Relaxed structures: P-6m2 WC(10-10) on Pm-3m LaSn3(110)

12 cells of WC(10-10) on 3 of LaSn3(110), with [0001] along [1-11]; the film is strained by +0.8% and −2.6% in the plane and +0.6% along its normal. The learned potential PET-MAD placed the film on the substrate, for up to three pairs of terminations. DFT then relaxed up to 6 Å on each side of the interface, with the rest of the substrate held and the rest of the film rigid, and the same atoms of each slab alone.

The interface (60 C, 12 La, 36 Sn and 60 W atoms), relaxed in r2SCAN+rVV10:
168
Lattice="4.7812 6.7616 0 -9.5623 6.7616 0 0 0 38.4" pbc="T T F"
Sn -7.173 5.315 6.997
Sn -2.392 5.315 6.997
Sn 2.389 5.315 6.997
Sn -7.181 8.199 6.974
Sn -2.399 8.199 6.974
Sn 2.382 8.199 6.974
Sn -4.784 6.759 8.383
Sn -0.003 6.759 8.383
Sn 4.778 6.759 8.383
La -0.002 3.378 8.519
La -4.783 10.14 8.519
La -0.002 10.14 8.519
Sn -2.386 1.723 10.193
Sn -2.39 5.033 10.199
Sn 2.391 5.033 10.199
Sn -7.168 8.485 10.193
Sn -2.386 8.485 10.193
Sn -2.39 11.795 10.199
La 0 0 11.827
Sn -4.781 3.381 11.827
Sn 0 3.381 11.827
La -4.781 6.762 11.827
La 0 6.762 11.827
Sn -4.781 10.142 11.827
Sn -2.391 1.69 13.517
Sn -7.172 5.071 13.517
Sn -2.391 5.071 13.517
Sn 2.391 5.071 13.517
Sn -7.172 8.452 13.517
Sn -2.391 8.452 13.517
Sn -0.001 0.024 15.135
Sn -4.723 6.74 15.148
Sn 0.029 6.761 15.114
La -4.786 3.384 15.165
La 0.011 3.373 15.167
La -4.774 10.151 15.171
Sn 2.402 5.144 16.724
Sn -2.385 8.396 16.732
Sn -2.395 1.736 16.819
Sn -2.361 5.028 16.807
Sn -7.183 5.165 16.772
Sn -7.111 8.336 16.75
La 4.719 6.732 18.443
La 0.005 6.769 18.393
La -4.684 6.78 18.451
Sn 0.723 3.253 18.654
Sn -4.682 10.125 18.666
Sn -0.503 10.27 18.666
C 0.14 1.625 20.593
C 1.697 3.863 20.605
C -4.665 4.997 20.584
C 3.332 6.139 20.638
C -3.067 7.25 20.635
C -5.427 8.949 20.581
C -1.438 9.523 20.608
C -3.873 11.197 20.598
C -2.259 3.311 20.721
C -0.65 5.597 20.661
C -7.037 6.693 20.668
C 0.908 7.79 20.663
W -1.857 1.335 21.347
W -2.661 5.291 21.34
W -7.443 8.664 21.35
W -3.447 9.217 21.345
W -5.859 10.941 21.346
W -4.22 3.01 21.384
W -0.299 3.614 21.388
W -6.637 4.722 21.354
W 1.332 5.859 21.389
W -9.009 6.41 21.417
W -5.063 6.978 21.422
W -1.077 7.535 21.402
C -6.641 9.795 23.04
C -2.658 10.354 23.043
C -1.059 2.465 23.057
C -3.457 4.161 23.055
C 0.529 4.722 23.064
C -5.847 5.841 23.068
C -1.866 6.41 23.063
C 2.128 6.976 23.062
C -8.231 7.547 23.065
C -4.249 8.11 23.064
C -0.265 8.667 23.068
C -5.049 12.04 23.062
W -0.665 0.497 23.904
W -3.054 2.186 23.901
W 0.932 2.749 23.898
W -5.449 3.877 23.899
W -1.463 4.44 23.901
W 2.526 5.001 23.901
W -7.835 5.564 23.902
W -3.852 6.129 23.904
W 0.133 6.693 23.906
W -6.245 7.824 23.901
W -2.262 8.387 23.902
W -4.649 10.075 23.895
C 0.133 1.621 25.583
C -2.258 3.312 25.583
C 1.727 3.875 25.583
C -4.648 5.002 25.583
C -0.664 5.566 25.583
C 3.32 6.129 25.583
C -7.039 6.693 25.583
C -3.054 7.256 25.583
C 0.93 7.82 25.583
C -5.445 8.947 25.583
C -1.461 9.51 25.583
C -3.851 11.2 25.583
W -1.861 1.343 26.426
W -4.252 3.033 26.426
W -0.267 3.597 26.426
W -6.642 4.723 26.426
W -2.658 5.287 26.426
W 1.326 5.85 26.426
W -9.033 6.414 26.426
W -5.049 6.977 26.426
W -1.064 7.541 26.426
W -7.439 8.668 26.426
W -3.455 9.231 26.426
W -5.845 10.922 26.426
C -1.066 2.468 28.115
C -3.457 4.159 28.115
C 0.528 4.722 28.115
C -5.847 5.849 28.115
C -1.863 6.412 28.115
C 2.122 6.976 28.115
C -8.238 7.539 28.115
C -4.253 8.103 28.115
C -0.269 8.666 28.115
C -6.644 9.793 28.115
C -2.66 10.357 28.115
C -5.05 12.047 28.115
W -0.667 0.499 28.97
W -3.057 2.189 28.97
W 0.927 2.753 28.97
W -5.448 3.88 28.97
W -1.464 4.443 28.97
W 2.521 5.007 28.97
W -7.839 5.57 28.97
W -3.854 6.133 28.97
W 0.13 6.697 28.97
W -6.245 7.824 28.97
W -2.26 8.387 28.97
W -4.651 10.078 28.97
C 0.127 1.625 30.68
C -2.264 3.316 30.68
C 1.721 3.879 30.68
C -4.654 5.006 30.68
C -0.67 5.569 30.68
C 3.314 6.133 30.68
C -7.045 6.696 30.68
C -3.06 7.26 30.68
C 0.924 7.823 30.68
C -5.451 8.95 30.68
C -1.467 9.514 30.68
C -3.857 11.204 30.68
W -1.864 1.346 31.419
W -4.254 3.036 31.419
W -0.27 3.599 31.419
W -6.645 4.726 31.419
W -2.661 5.29 31.419
W 1.324 5.853 31.419
W -9.035 6.417 31.419
W -5.051 6.98 31.419
W -1.067 7.544 31.419
W -7.442 8.671 31.419
W -3.457 9.234 31.419
W -5.848 10.925 31.419

The strained slab of P-6m2 WC(10-10) alone (60 C and 60 W atoms), relaxed in r2SCAN+rVV10:
120
Lattice="4.7812 6.7616 0 -9.5623 6.7616 0 0 0 24" pbc="T T F"
C 0.146 1.624 6.629
C -2.245 3.314 6.629
C 1.739 3.878 6.629
C -4.636 5.004 6.629
C -0.651 5.568 6.629
C 3.333 6.131 6.629
C -7.026 6.695 6.629
C -3.042 7.258 6.629
C 0.942 7.822 6.629
C -5.432 8.949 6.629
C -1.448 9.512 6.629
C -3.839 11.203 6.629
W -1.846 1.342 7.262
W -4.237 3.033 7.262
W -0.253 3.596 7.262
W -6.628 4.723 7.262
W -2.643 5.287 7.262
W 1.341 5.85 7.262
W -9.018 6.413 7.262
W -5.034 6.977 7.262
W -1.05 7.541 7.262
W -7.424 8.667 7.262
W -3.44 9.231 7.262
W -5.831 10.921 7.262
C -1.05 2.469 8.977
C -3.44 4.159 8.977
C 0.544 4.723 8.977
C -5.831 5.85 8.977
C -1.846 6.413 8.977
C 2.138 6.977 8.977
C -8.221 7.54 8.977
C -4.237 8.104 8.977
C -0.253 8.667 8.977
C -6.628 9.794 8.977
C -2.643 10.357 8.977
C -5.034 12.048 8.977
W -0.651 0.497 9.814
W -3.042 2.187 9.814
W 0.943 2.751 9.814
W -5.432 3.878 9.814
W -1.448 4.441 9.814
W 2.537 5.005 9.814
W -7.823 5.568 9.814
W -3.838 6.132 9.814
W 0.146 6.695 9.814
W -6.229 7.822 9.814
W -2.245 8.385 9.814
W -4.635 10.076 9.814
C 0.147 1.623 11.497
C -2.244 3.313 11.497
C 1.74 3.877 11.497
C -4.635 5.003 11.497
C -0.65 5.567 11.497
C 3.334 6.13 11.497
C -7.025 6.694 11.497
C -3.041 7.257 11.497
C 0.944 7.821 11.497
C -5.431 8.948 11.497
C -1.447 9.511 11.497
C -3.838 11.202 11.497
W -1.847 1.344 12.34
W -4.238 3.034 12.34
W -0.254 3.598 12.34
W -6.629 4.725 12.34
W -2.644 5.288 12.34
W 1.34 5.852 12.34
W -9.019 6.415 12.34
W -5.035 6.979 12.34
W -1.051 7.542 12.34
W -7.425 8.669 12.34
W -3.441 9.232 12.34
W -5.832 10.923 12.34
C -1.052 2.469 14.028
C -3.443 4.16 14.028
C 0.541 4.723 14.028
C -5.833 5.85 14.028
C -1.849 6.414 14.028
C 2.135 6.977 14.028
C -8.224 7.541 14.028
C -4.24 8.104 14.028
C -0.255 8.667 14.028
C -6.63 9.794 14.028
C -2.646 10.358 14.028
C -5.037 12.048 14.028
W -0.653 0.5 14.883
W -3.044 2.19 14.883
W 0.941 2.754 14.883
W -5.434 3.881 14.883
W -1.45 4.444 14.883
W 2.534 5.008 14.883
W -7.825 5.571 14.883
W -3.841 6.135 14.883
W 0.144 6.698 14.883
W -6.231 7.825 14.883
W -2.247 8.389 14.883
W -4.637 10.079 14.883
C 0.141 1.626 16.594
C -2.25 3.317 16.594
C 1.734 3.88 16.594
C -4.641 5.007 16.594
C -0.656 5.571 16.594
C 3.328 6.134 16.594
C -7.031 6.697 16.594
C -3.047 7.261 16.594
C 0.938 7.824 16.594
C -5.437 8.951 16.594
C -1.453 9.515 16.594
C -3.844 11.205 16.594
W -1.85 1.347 17.333
W -4.241 3.037 17.333
W -0.256 3.601 17.333
W -6.631 4.728 17.333
W -2.647 5.291 17.333
W 1.338 5.855 17.333
W -9.022 6.418 17.333
W -5.037 6.981 17.333
W -1.053 7.545 17.333
W -7.428 8.672 17.333
W -3.444 9.235 17.333
W -5.834 10.926 17.333

The interface (60 C, 12 La, 36 Sn and 60 W atoms), relaxed in r2SCAN+rVV10:
168
Lattice="4.7812 6.7616 0 -9.5623 6.7616 0 0 0 38.4" pbc="T T F"
Sn -7.196 8.316 6.544
Sn -2.415 8.316 6.544
Sn 2.366 8.316 6.544
Sn -4.81 6.716 7.571
Sn -0.029 6.716 7.571
Sn -4.81 13.478 7.571
La -0.007 3.381 8.087
La -4.788 10.143 8.087
La -0.006 10.143 8.087
Sn -7.167 8.202 9.516
Sn -2.385 8.202 9.516
Sn 2.396 8.202 9.516
Sn -2.394 5.01 9.768
Sn 2.387 5.01 9.768
Sn -2.394 11.772 9.768
Sn -4.789 3.389 11.323
Sn -0.008 3.389 11.323
Sn -4.789 10.15 11.323
La -0.001 0.038 11.368
La -4.782 6.799 11.368
La -0.001 6.799 11.368
Sn -2.391 1.69 12.975
Sn -7.172 5.071 12.975
Sn -2.391 5.071 12.975
Sn 2.391 5.071 12.975
Sn -7.172 8.452 12.975
Sn -2.391 8.452 12.975
La 0.021 3.446 14.519
La -4.797 3.391 14.625
La -4.779 10.155 14.635
Sn -9.527 6.777 14.809
Sn -4.648 6.775 14.871
Sn -0.073 6.797 14.855
Sn 2.384 8.3 16.192
Sn -2.319 5.129 16.298
Sn -7.16 5.329 16.276
Sn 2.352 5.285 16.29
Sn -7.036 8.279 16.477
Sn -2.404 8.203 16.57
Sn 0.238 3.042 17.68
La 4.418 6.815 18.687
La -0.056 6.081 18.8
La -4.327 5.767 18.852
Sn -2.401 3.068 18.991
Sn -4.687 8.999 19.003
Sn -0.755 9.364 18.994
Sn 2.606 3.968 19.196
Sn -2.838 11.441 19.165
C 0.303 0.69 21.049
C -4.472 4.083 21.035
C -0.467 4.67 21.035
C 3.51 5.221 20.957
C -6.829 5.745 21.04
C -2.879 6.32 21.01
C 1.081 6.88 21.038
C -5.258 7.969 21.042
C -1.266 8.562 21.041
C -3.678 10.225 21.002
C -2.082 2.36 21.061
C 1.917 2.945 21.111
W -0.092 2.652 21.771
W -2.479 4.357 21.761
W 1.481 4.916 21.798
W -4.868 6.016 21.844
W -0.886 6.587 21.83
W 3.081 7.154 21.787
W -7.266 7.714 21.771
W -3.267 8.248 21.78
W 0.711 8.833 21.799
W -5.663 9.964 21.793
W -1.673 10.525 21.796
W -4.084 12.236 21.768
C -0.881 1.526 23.463
C -3.274 3.216 23.466
C 0.705 3.775 23.471
C -5.673 4.894 23.494
C -1.685 5.46 23.482
C 2.306 6.029 23.471
C -8.057 6.592 23.462
C -4.068 7.159 23.491
C -0.084 7.725 23.489
C -6.46 8.843 23.469
C -2.479 9.408 23.468
C -4.87 11.102 23.458
W 1.107 1.802 24.307
W -1.283 3.494 24.312
W 2.703 4.055 24.314
W -3.672 5.181 24.323
W 0.312 5.747 24.322
W 4.297 6.311 24.308
W -6.068 6.877 24.318
W -2.084 7.44 24.32
W 1.905 8.004 24.313
W -4.471 9.13 24.313
W -0.487 9.69 24.318
W -2.878 11.382 24.313
C 0.312 0.675 25.997
C -2.079 2.366 25.997
C 1.905 2.929 25.997
C -4.469 4.056 25.997
C -0.485 4.62 25.997
C 3.499 5.183 25.997
C -6.86 5.747 25.997
C -2.876 6.31 25.997
C 1.109 6.874 25.997
C -5.266 8.001 25.997
C -1.282 8.564 25.997
C -3.673 10.254 25.997
W -0.089 2.651 26.84
W -2.479 4.341 26.84
W 1.505 4.904 26.84
W -4.87 6.031 26.84
W -0.886 6.595 26.84
W 3.099 7.158 26.84
W -7.26 7.722 26.84
W -3.276 8.285 26.84
W 0.708 8.849 26.84
W -5.667 9.976 26.84
W -1.682 10.539 26.84
W -4.073 12.229 26.84
C -0.887 1.522 28.528
C -3.278 3.213 28.528
C 0.707 3.776 28.528
C -5.668 4.903 28.528
C -1.684 5.466 28.528
C 2.3 6.03 28.528
C -8.059 6.593 28.528
C -4.075 7.157 28.528
C -0.09 7.72 28.528
C -6.465 8.847 28.528
C -2.481 9.411 28.528
C -4.871 11.101 28.528
W 1.106 1.807 29.383
W -1.285 3.497 29.383
W 2.7 4.061 29.383
W -3.675 5.188 29.383
W 0.309 5.751 29.383
W 4.293 6.314 29.383
W -6.066 6.878 29.383
W -2.082 7.441 29.383
W 1.903 8.005 29.383
W -4.472 9.132 29.383
W -0.488 9.695 29.383
W -2.878 11.386 29.383
C 0.306 0.679 31.094
C -2.085 2.37 31.094
C 1.899 2.933 31.094
C -4.475 4.06 31.094
C -0.491 4.623 31.094
C 3.493 5.187 31.094
C -6.866 5.75 31.094
C -2.882 6.314 31.094
C 1.103 6.877 31.094
C -5.272 8.004 31.094
C -1.288 8.568 31.094
C -3.679 10.258 31.094
W -0.091 2.653 31.833
W -2.482 4.344 31.833
W 1.503 4.907 31.833
W -4.872 6.034 31.833
W -0.888 6.598 31.833
W 3.096 7.161 31.833
W -7.263 7.725 31.833
W -3.279 8.288 31.833
W 0.706 8.852 31.833
W -5.669 9.979 31.833
W -1.685 10.542 31.833
W -4.075 12.232 31.833

The interface (60 C, 12 La, 36 Sn and 60 W atoms), relaxed in r2SCAN+rVV10:
168
Lattice="4.7812 6.7616 0 -9.5623 6.7616 0 0 0 38.4" pbc="T T F"
Sn -4.785 3.388 6.895
Sn -0.004 3.388 6.895
Sn -4.785 10.15 6.895
La 0 0.006 7.266
La -4.781 6.767 7.266
La 0 6.767 7.266
Sn -2.39 1.873 8.488
Sn -2.389 4.894 8.485
Sn 2.392 4.894 8.485
Sn -7.171 8.635 8.488
Sn -2.39 8.635 8.488
Sn -2.389 11.656 8.485
Sn -0.001 -0.001 10.424
La -0.002 3.381 10.433
Sn -4.782 6.761 10.424
Sn -0.001 6.761 10.424
La -4.784 10.143 10.433
La -0.002 10.143 10.433
Sn -2.391 1.69 12.002
Sn -7.172 5.071 12.002
Sn -2.391 5.071 12.002
Sn 2.391 5.071 12.002
Sn -7.172 8.452 12.002
Sn -2.391 8.452 12.002
La 0 0 13.693
Sn -4.781 3.381 13.693
Sn 0 3.381 13.693
La -4.781 6.762 13.693
La 0 6.762 13.693
Sn -4.781 10.142 13.693
Sn -2.413 5.045 15.241
Sn -2.366 1.729 15.25
Sn 2.529 4.92 15.317
Sn -7.066 8.599 15.333
Sn -2.516 8.619 15.317
Sn -2.491 11.697 15.33
La -4.709 3.384 16.939
La -0.05 3.426 16.92
Sn 0.013 6.785 17.118
Sn -9.429 6.696 17.176
Sn -4.903 6.881 17.183
La -4.775 10.171 18.102
Sn 2.209 5.475 18.59
Sn -2.174 8.12 18.596
Sn -2.143 1.625 18.769
Sn -6.806 5.046 18.84
Sn -2.604 5.218 18.757
Sn -7.538 8.569 18.844
C -0.811 0.637 20.743
C -3.175 2.294 20.694
C 0.836 2.851 20.68
C -5.613 4.02 20.679
C -1.6 4.575 20.696
C 2.392 5.134 20.748
C -7.943 5.673 20.718
C -3.968 6.236 20.749
C -6.395 7.961 20.716
C -2.389 8.498 20.747
C -4.78 10.198 20.679
C 0.002 6.816 20.813
W -1.18 2.594 21.429
W -3.597 4.277 21.425
W 0.403 4.854 21.415
W -4.388 8.225 21.415
W -0.399 8.779 21.413
W -5.17 12.168 21.414
W -5.964 5.973 21.453
W -1.986 6.529 21.476
W 1.99 7.104 21.477
W -8.376 7.659 21.454
W -6.759 9.918 21.462
W -2.799 10.477 21.461
C -1.991 1.468 23.132
C -4.383 3.151 23.112
C -0.394 3.721 23.114
C -6.773 4.843 23.133
C -2.786 5.403 23.131
C 1.198 5.97 23.138
C -9.165 6.531 23.129
C -5.174 7.102 23.13
C -1.193 7.663 23.137
C -7.565 8.79 23.133
C -3.585 9.349 23.125
C -5.972 11.046 23.125
W 0.002 1.747 23.965
W -2.388 3.436 23.962
W 1.594 4.001 23.966
W -4.778 5.124 23.965
W -0.792 5.686 23.97
W 3.193 6.253 23.97
W -7.17 6.816 23.969
W -3.188 7.381 23.97
W 0.797 7.948 23.969
W -5.573 9.069 23.965
W -1.589 9.632 23.966
W -3.985 11.326 23.965
C -0.794 0.617 25.648
C -3.184 2.308 25.648
C 0.8 2.871 25.648
C -5.575 3.998 25.648
C -1.59 4.562 25.648
C 2.394 5.125 25.648
C -7.965 5.689 25.648
C -3.981 6.252 25.648
C 0.003 6.815 25.648
C -6.372 7.942 25.648
C -2.387 8.506 25.648
C -4.778 10.196 25.648
W -1.194 2.592 26.491
W -3.584 4.283 26.491
W 0.4 4.846 26.491
W -5.975 5.973 26.491
W -1.991 6.537 26.491
W 1.994 7.1 26.491
W -8.366 7.664 26.491
W -4.381 8.227 26.491
W -0.397 8.791 26.491
W -6.772 9.917 26.491
W -2.788 10.481 26.491
W -5.178 12.171 26.491
C -1.992 1.464 28.18
C -4.383 3.154 28.18
C -0.399 3.718 28.18
C -6.774 4.845 28.18
C -2.789 5.408 28.18
C 1.195 5.972 28.18
C -9.164 6.535 28.18
C -5.18 7.099 28.18
C -1.195 7.662 28.18
C -7.57 8.789 28.18
C -3.586 9.353 28.18
C -5.977 11.043 28.18
W 0 1.749 29.034
W -2.39 3.439 29.034
W 1.594 4.002 29.034
W -4.781 5.129 29.034
W -0.796 5.693 29.034
W 3.188 6.256 29.034
W -7.171 6.82 29.034
W -3.187 7.383 29.034
W 0.797 7.947 29.034
W -5.578 9.074 29.034
W -1.593 9.637 29.034
W -3.984 11.328 29.034
C -0.8 0.621 30.745
C -3.19 2.311 30.745
C 0.794 2.875 30.745
C -5.581 4.002 30.745
C -1.596 4.565 30.745
C 2.388 5.129 30.745
C -7.971 5.692 30.745
C -3.987 6.256 30.745
C -0.003 6.819 30.745
C -6.378 7.946 30.745
C -2.393 8.51 30.745
C -4.784 10.2 30.745
W -1.196 2.595 31.484
W -3.587 4.286 31.484
W 0.397 4.849 31.484
W -5.978 5.976 31.484
W -1.993 6.54 31.484
W 1.991 7.103 31.484
W -8.368 7.667 31.484
W -4.384 8.23 31.484
W -0.4 8.793 31.484
W -6.774 9.92 31.484
W -2.79 10.484 31.484
W -5.181 12.174 31.484
